Relaxed structures: P2/c ZnWO4(010) on R-3c Al2O3(01-12)

1 cell of ZnWO4(010) on 1 of Al2O3(01-12), with [100] along [2-1-10]; the film is strained by +4.3% and +1.8% in the plane and −2.8% along its normal. The learned potential PET-MAD placed the film on the substrate, for up to three pairs of terminations. DFT then relaxed up to 6 Å on each side of the interface, with the rest of the substrate held and the rest of the film rigid, and the same atoms of each slab alone.

The interface (20 Al, 62 O, 8 W and 8 Zn atoms), relaxed in r2SCAN+rVV10:
98
Lattice="4.7491 0 0 0 5.1145 0 0 0 51.84" pbc="T T F"
O 3.141 1.017 6.752
O 3.983 3.575 6.754
Al 4.614 0.123 7.161
Al 2.51 2.68 7.161
O 0.93 1.597 7.667
O 1.445 4.154 7.667
Al 2.357 0.474 8.442
Al 0.019 3.032 8.443
O 3.11 2.291 8.892
O 4.014 4.849 8.892
O 1.638 0.562 10.168
O 0.736 3.118 10.169
Al 2.376 2.348 10.554
Al 4.748 4.905 10.555
O 3.829 1.233 11.262
O 3.295 3.791 11.262
Al 2.375 0.119 11.97
Al 0 2.676 11.97
O 1.647 1.909 12.325
O 0.727 4.466 12.325
O 3.102 0.206 13.671
O 4.022 2.763 13.671
Al 2.375 1.996 14.026
Al 0 4.553 14.026
O 0.92 0.881 14.734
O 1.454 3.438 14.734
Al 0 2.323 15.442
Al 2.375 4.881 15.442
O 3.102 1.556 15.797
O 4.022 4.114 15.797
O 0.727 2.411 17.142
O 1.647 4.968 17.142
Al 2.375 1.643 17.498
Al 0 4.201 17.498
O 3.83 0.528 18.194
O 3.296 3.084 18.204
Al 4.748 1.967 18.917
Al 2.377 4.529 18.906
O 1.642 1.199 19.28
O 0.732 3.764 19.292
O 4.031 2.005 20.598
O 3.106 4.62 20.588
Al 2.381 1.266 20.985
Al 0.018 3.874 21
O 1.49 2.7 21.731
O 0.973 0.176 21.787
Al 4.713 1.696 22.373
Al 2.465 4.146 22.352
O 4.049 3.389 22.628
O 3.19 0.745 22.815
O 0.314 1.76 24.286
O 2.155 3.745 24.251
Zn 3.571 0.259 24.677
W 1.211 2.798 25.423
O 0.103 4.33 25.833
O 2.311 1.284 25.902
O 0.17 1.828 27.019
O 2.212 3.782 27.017
W 1.189 0.249 27.431
Zn 3.562 2.8 28.189
O 4.725 4.633 28.524
O 2.384 0.959 28.552
O 4.71 2.09 29.846
O 2.407 3.509 29.848
Zn 3.557 0.24 30.17
W 1.182 2.799 30.947
O 2.195 1.205 31.344
O 0.172 4.396 31.346
O 0.171 1.838 32.554
O 2.194 3.763 32.556
W 1.182 0.242 32.953
Zn 3.557 2.797 33.731
O 2.406 0.952 34.054
O 4.709 4.648 34.054
O 4.71 2.09 35.377
O 2.407 3.509 35.379
Zn 3.557 0.24 35.701
W 1.182 2.799 36.479
O 2.195 1.205 36.875
O 0.172 4.396 36.877
O 0.171 1.838 38.085
O 2.194 3.763 38.087
W 1.182 0.242 38.484
Zn 3.557 2.797 39.262
O 2.406 0.952 39.585
O 4.709 4.648 39.585
O 4.71 2.073 40.897
O 2.404 3.526 40.896
Zn 3.559 0.242 41.25
W 1.185 2.796 41.978
O 2.191 1.224 42.398
O 0.176 4.38 42.401
O 0.147 1.797 43.605
O 2.207 3.789 43.608
W 1.167 0.231 44.087
Zn 3.537 2.77 44.529
O 2.321 1.132 45.099
O 0.021 4.452 45.104

The strained slab of P2/c ZnWO4(010) alone (32 O, 8 W and 8 Zn atoms), relaxed in r2SCAN+rVV10:
48
Lattice="4.7491 0 0 0 5.1145 0 0 0 34.56" pbc="T T F"
O 4.718 1.893 6.888
O 2.26 3.654 6.887
Zn 3.442 0.13 7.488
W 1.103 2.768 7.914
O 2.158 1.218 8.388
O 0.1 4.342 8.401
O 0.138 1.827 9.602
O 2.165 3.791 9.597
W 1.159 0.242 10.022
Zn 3.531 2.816 10.763
O 2.366 0.986 11.106
O 4.683 4.635 11.106
O 4.691 2.107 12.424
O 2.387 3.526 12.426
Zn 3.538 0.258 12.748
W 1.163 2.817 13.526
O 2.175 1.223 13.922
O 0.153 4.414 13.924
O 0.152 1.856 15.132
O 2.175 3.78 15.134
W 1.163 0.26 15.531
Zn 3.537 2.815 16.309
O 2.386 0.97 16.632
O 4.689 4.665 16.632
O 4.691 2.107 17.956
O 2.387 3.526 17.957
Zn 3.538 0.258 18.279
W 1.163 2.817 19.057
O 2.175 1.223 19.454
O 0.153 4.414 19.455
O 0.152 1.856 20.664
O 2.175 3.78 20.666
W 1.163 0.26 21.062
Zn 3.537 2.815 21.84
O 2.386 0.97 22.163
O 4.689 4.665 22.163
O 4.69 2.091 23.475
O 2.384 3.544 23.474
Zn 3.539 0.26 23.829
W 1.165 2.814 24.556
O 2.172 1.242 24.976
O 0.157 4.397 24.98
O 0.127 1.814 26.183
O 2.188 3.806 26.186
W 1.147 0.248 26.666
Zn 3.517 2.787 27.107
O 2.301 1.15 27.677
O 0.001 4.469 27.682
